Relaxed structures: Pm-3m PrB6(111) on P-3m1 La2O3(0001)

3 cells of PrB6(111) on 7 of La2O3(0001), with [11-2] along [5-4-10]; the film is strained by +2.5% and +2.5% in the plane and −1.6% along its normal. The learned potential PET-MAD placed the film on the substrate, for up to three pairs of terminations. DFT then relaxed up to 6 Å on each side of the interface, with the rest of the substrate held and the rest of the film rigid, and the same atoms of each slab alone.

The interface (90 B, 42 La, 63 O and 15 Pr atoms), relaxed in r2SCAN+rVV10:
210
Lattice="-1.9621 10.1951 0 -7.8482 -6.7967 0 0 0 43.2" pbc="T T F"
O -7.849 -4.535 7.253
O -5.888 -1.136 7.253
O -1.963 -1.136 7.253
O -7.849 2.262 7.253
O -3.925 2.262 7.253
O -5.887 5.66 7.253
O -1.963 5.66 7.253
La -7.851 -2.271 7.881
La -3.927 -2.271 7.881
La -5.889 1.127 7.881
La -1.965 1.127 7.881
La -7.851 4.525 7.881
La -3.927 4.525 7.881
La -1.965 7.924 7.881
O -7.846 -6.79 9.416
O -5.883 -3.392 9.416
O -7.846 0.007 9.416
O -3.921 0.007 9.416
O -5.883 3.405 9.416
O -1.959 3.405 9.416
O -3.921 6.803 9.416
La -7.851 -4.533 10.911
La -5.889 -1.135 10.911
La -1.965 -1.135 10.911
La -7.851 2.263 10.911
La -3.927 2.263 10.911
La -5.889 5.662 10.911
La -1.965 5.662 10.911
O -7.846 -2.265 11.584
O -3.922 -2.265 11.584
O -5.884 1.134 11.584
O -1.96 1.134 11.584
O -7.846 4.532 11.584
O -3.922 4.532 11.584
O -1.96 7.93 11.584
O -7.848 -4.531 13.35
O -5.886 -1.133 13.35
O -1.962 -1.133 13.35
O -7.848 2.266 13.35
O -3.924 2.266 13.35
O -5.886 5.664 13.35
O -1.962 5.664 13.35
La -7.848 -2.266 14.008
La -3.924 -2.266 14.008
La -5.886 1.133 14.008
La -1.962 1.133 14.008
La -7.848 4.531 14.008
La -3.924 4.531 14.008
La -1.962 7.929 14.008
O -5.886 -3.398 15.498
O -7.848 0 15.498
O -3.924 0 15.498
O 0 0 15.498
O -5.886 3.398 15.498
O -1.962 3.398 15.498
O -3.924 6.797 15.498
La -7.848 -4.531 16.989
La -5.886 -1.133 16.989
La -1.962 -1.133 16.989
La -7.848 2.266 16.989
La -3.924 2.266 16.989
La -5.886 5.664 16.989
La -1.962 5.664 16.989
O -7.848 -2.266 17.647
O -3.924 -2.266 17.647
O -5.886 1.133 17.647
O -1.962 1.133 17.647
O -7.848 4.531 17.647
O -3.924 4.531 17.647
O -1.962 7.929 17.647
O -1.935 -1.127 19.373
O -5.889 5.665 19.401
O -2.03 5.687 19.363
O -7.885 -4.544 19.488
O -5.923 -1.184 19.489
O -7.726 2.297 19.53
O -3.924 2.281 19.599
La -7.974 -2.266 20.08
La -3.865 -2.267 20.087
La -5.83 1.036 20.105
La -7.843 4.602 20.128
La -3.946 4.584 20.134
La -1.934 7.965 20.051
La -1.96 1.052 20.21
O -3.796 -0.326 21.421
O -8.114 -0.093 21.546
O -9.67 3.279 21.511
O -2.014 3.75 21.649
O -3.803 6.99 21.723
O -6.055 -3.403 21.784
O -5.886 3.966 21.933
O -5.825 1.168 22.648
La -7.816 2.317 22.849
La -5.956 -1.161 22.873
O -1.989 1.195 23.076
La -3.947 2.441 23.108
La -2.007 5.857 23.06
La -7.865 -4.439 23.203
La -2.034 -1.119 23.159
La -5.985 5.631 23.678
O -7.896 -2.065 23.903
O -4.119 -2.003 23.9
O -8.07 4.317 23.962
O -3.743 4.59 24.008
O -1.797 8.104 24.043
B -7.589 -2.326 25.387
B -2.322 7.744 25.453
B -6.082 1.637 25.783
B -4.015 7.317 25.832
B -6.428 -3.581 25.868
B -4.471 1.946 25.921
B -5.57 3.183 25.869
B -7.986 -3.988 25.952
B -1.637 -1.343 25.99
Pr -4.494 -1.273 26.237
Pr -8.614 3.572 26.216
Pr -2.893 4.491 26.277
B -7.823 -0.996 26.461
B -8.944 0.393 26.511
B -7.214 0.644 26.486
B -5.021 -4.125 26.603
B -1.872 0.145 26.636
B -3.04 1.478 26.615
B -1.29 1.845 26.632
B -5.828 4.677 26.581
B -5.169 6.341 26.585
B -8.777 -0.662 27.946
B -7.009 -0.374 27.947
B -4.206 -3.502 28.043
B -8.144 1.019 27.972
B -6.779 5.018 28.038
B -5.038 5.336 28.048
B -2.856 0.493 28.084
B -1.111 0.816 28.086
B -2.273 2.163 28.076
Pr -7.358 -3.409 28.539
Pr -5.365 2.254 28.562
Pr -3.384 7.998 28.55
B -5.684 -0.803 28.942
B -7.619 -6.448 28.983
B -4.482 -2.125 28.973
B -3.925 -0.441 28.978
B -8.397 2.39 28.953
B -2.536 3.543 28.989
B -7.837 4.088 28.967
B -3.712 4.872 28.98
B -1.966 5.234 28.952
B -6.847 -5.78 30.41
B -5.481 -1.795 30.395
B -3.732 -1.444 30.413
B -4.917 -0.111 30.399
B -9.379 2.723 30.402
B -7.638 3.071 30.401
B -3.505 3.877 30.415
B -1.756 4.232 30.407
B -2.928 5.567 30.401
Pr -7.963 0.015 30.837
Pr -2.077 1.148 30.837
Pr -6.002 5.679 30.837
B -7.125 -4.391 31.337
B -8.273 -3.036 31.337
B -6.527 -2.72 31.337
B -2.386 -1.903 31.337
B -5.162 1.273 31.337
B -6.31 2.628 31.337
B -4.565 2.944 31.337
B -3.2 6.937 31.337
B -2.603 8.608 31.337
B -8.092 -4.052 32.774
B -6.336 -3.724 32.776
B -7.5 -2.368 32.774
B -1.613 -1.235 32.774
B -6.13 1.612 32.774
B -4.375 1.94 32.776
B -5.537 3.296 32.774
B -4.168 7.276 32.774
B -2.412 7.604 32.776
Pr -4.692 -1.127 33.148
Pr -8.616 3.405 33.148
Pr -2.73 4.537 33.148
B -4.997 -4.186 33.726
B -7.766 -0.978 33.723
B -1.88 0.155 33.723
B -8.921 0.345 33.726
B -7.199 0.683 33.724
B -3.035 1.478 33.726
B -1.313 1.816 33.724
B -5.804 4.686 33.723
B -5.237 6.347 33.724
B -4.229 -3.526 35.207
B -8.723 -0.646 35.203
B -7.005 -0.312 35.203
B -2.837 0.487 35.203
B -1.119 0.82 35.203
B -8.153 1.006 35.207
B -2.267 2.138 35.207
B -6.761 5.018 35.203
B -5.043 5.351 35.203
Pr -7.322 -3.388 35.492
Pr -5.36 2.276 35.492
Pr -3.398 7.94 35.492
B -7.539 -6.473 35.882
B -4.513 -2.038 35.883
B -5.577 -0.809 35.882
B -3.977 -0.505 35.886
B -8.438 2.493 35.883
B -2.551 3.626 35.883
B -7.901 4.026 35.886
B -3.615 4.855 35.882
B -2.015 5.159 35.886

The strained slab of Pm-3m PrB6(111) alone (90 B and 15 Pr atoms), relaxed in r2SCAN+rVV10:
105
Lattice="-1.9621 10.1951 0 -7.8482 -6.7967 0 0 0 24" pbc="T T F"
B -8.068 -3.979 6.997
B -6.464 -3.667 7.016
B -7.535 -2.433 6.997
B -1.649 -1.3 6.997
B -6.106 1.685 6.997
B -4.502 1.997 7.016
B -5.573 3.231 6.997
B -4.144 7.349 6.997
B -2.54 7.661 7.016
Pr -4.721 -1.103 7.453
Pr -8.645 3.428 7.453
Pr -2.759 4.561 7.453
B -5.049 -4.158 7.726
B -7.814 -0.961 7.706
B -1.928 0.172 7.706
B -8.973 0.374 7.726
B -7.237 0.701 7.705
B -3.087 1.506 7.726
B -1.35 1.834 7.705
B -5.852 4.703 7.706
B -5.274 6.365 7.705
B -4.264 -3.487 9.175
B -8.775 -0.639 9.175
B -7.034 -0.302 9.174
B -2.888 0.494 9.175
B -1.148 0.831 9.174
B -8.188 1.044 9.175
B -2.302 2.177 9.175
B -6.812 5.026 9.175
B -5.072 5.362 9.174
Pr -7.364 -3.356 9.729
Pr -5.402 2.308 9.729
Pr -3.44 7.972 9.729
B -7.667 -6.426 10.111
B -4.531 -2.111 10.114
B -5.705 -0.763 10.111
B -3.951 -0.421 10.114
B -8.455 2.42 10.114
B -2.569 3.553 10.114
B -7.875 4.111 10.114
B -3.743 4.901 10.111
B -1.989 5.243 10.114
B -6.894 -5.751 11.548
B -5.507 -1.774 11.547
B -4.932 -0.088 11.548
B -9.431 2.757 11.547
B -3.544 3.89 11.547
B -2.97 5.576 11.548
B -3.762 -1.428 11.552
B -7.686 3.104 11.552
B -1.8 4.236 11.552
Pr -8.002 0.034 11.982
Pr -2.116 1.167 11.982
Pr -6.04 5.699 11.982
B -7.163 -4.371 12.482
B -8.311 -3.016 12.482
B -6.566 -2.7 12.482
B -2.425 -1.883 12.482
B -5.201 1.293 12.482
B -6.349 2.648 12.482
B -4.604 2.963 12.482
B -3.239 6.957 12.482
B -2.642 8.627 12.482
B -8.131 -4.032 13.919
B -6.375 -3.705 13.921
B -7.538 -2.348 13.919
B -1.652 -1.216 13.919
B -6.169 1.632 13.919
B -4.413 1.959 13.921
B -5.576 3.315 13.919
B -4.207 7.296 13.919
B -2.451 7.623 13.921
Pr -4.731 -1.107 14.294
Pr -8.655 3.424 14.294
Pr -2.768 4.557 14.294
B -5.036 -4.166 14.871
B -7.805 -0.958 14.869
B -1.919 0.175 14.869
B -8.96 0.365 14.871
B -7.238 0.703 14.869
B -3.074 1.498 14.871
B -1.352 1.836 14.869
B -5.843 4.706 14.869
B -5.276 6.367 14.869
B -8.762 -0.626 16.348
B -7.044 -0.293 16.348
B -2.876 0.506 16.348
B -1.158 0.84 16.348
B -6.8 5.038 16.348
B -5.082 5.371 16.348
B -4.268 -3.506 16.352
B -8.192 1.025 16.352
B -2.306 2.158 16.352
Pr -7.361 -3.368 16.638
Pr -5.399 2.296 16.638
Pr -3.437 7.959 16.638
B -7.578 -6.453 17.027
B -4.552 -2.018 17.029
B -5.616 -0.789 17.027
B -4.016 -0.485 17.032
B -8.476 2.513 17.029
B -2.59 3.646 17.029
B -7.94 4.046 17.032
B -3.654 4.875 17.027
B -2.054 5.179 17.032
